Relaxed crystal structures

Lu2ZrO5 (P-1), relaxed in r2SCAN:
{"group": "P-1", "cell": {"a": 6.358, "b": 8.198, "c": 8.92, "alpha": 112.36, "beta": 89.46, "gamma": 104.32}, "sites": [["Zr", "2i", 0.9672, 0.1277, 0.2038], ["Zr", "2i", 0.1299, 0.6659, 0.3803], ["Lu", "2i", 0.7774, 0.6019, 0.0509], ["Lu", "2i", 0.3447, 0.8748, 0.1073], ["Lu", "2i", 0.6811, 0.8682, 0.4855], ["Lu", "2i", 0.5875, 0.3808, 0.2992], ["O", "2i", 0.987, 0.8538, 0.0365], ["O", "2i", 0.5137, 0.353, 0.0451], ["O", "2i", 0.6488, 0.0886, 0.1359], ["O", "2i", 0.1272, 0.6089, 0.137], ["O", "2i", 0.3982, 0.8787, 0.3516], ["O", "2i", 0.952, 0.3904, 0.3322], ["O", "2i", 0.905, 0.0937, 0.4246], ["O", "2i", 0.4006, 0.6048, 0.4467], ["O", "2i", 0.7937, 0.654, 0.3077], ["O", "2i", 0.2876, 0.1582, 0.2774]]}
